Relaxed crystal structures

TiTa6W5 (Immm), relaxed in r2SCAN+rVV10:
{"group": "Immm", "cell": {"a": 4.548, "b": 6.452, "c": 13.705}, "sites": [["Ti", "2a", 0, 0, 0], ["Ta", "4h", 0, 0.2454, 0.5], ["Ta", "8l", 0, 0.2525, 0.1684], ["W", "2d", 0.5, 0, 0.5], ["W", "4i", 0, 0, 0.3325], ["W", "4j", 0.5, 0, 0.1628]]}

Ta5Re (P4/mmm), relaxed in r2SCAN+rVV10:
{"group": "P4/mmm", "cell": {"a": 3.226, "c": 9.92}, "sites": [["Ta", "1a", 0, 0, 0], ["Ta", "2g", 0, 0, 0.3428], ["Ta", "2h", 0.5, 0.5, 0.1681], ["Re", "1d", 0.5, 0.5, 0.5]]}

Ta2Cr (I4/mmm), relaxed in LDA:
{"group": "I4/mmm", "cell": {"a": 3.077, "c": 9.552}, "sites": [["Ta", "4e", 0, 0, 0.3447], ["Cr", "2a", 0, 0, 0]]}

Ta2Cr (P42/mnm), relaxed in r2SCAN+rVV10:
{"group": "P4_2/mnm", "cell": {"a": 9.722, "c": 5.146}, "sites": [["Cr", "2a", 0, 0, 0], ["Ta", "4f", 0.3957, 0.3957, 0], ["Ta", "8i", 0.4643, 0.128, 0], ["Cr", "8i", 0.7512, 0.0697, 0], ["Ta", "8j", 0.181, 0.181, 0.2499]]}
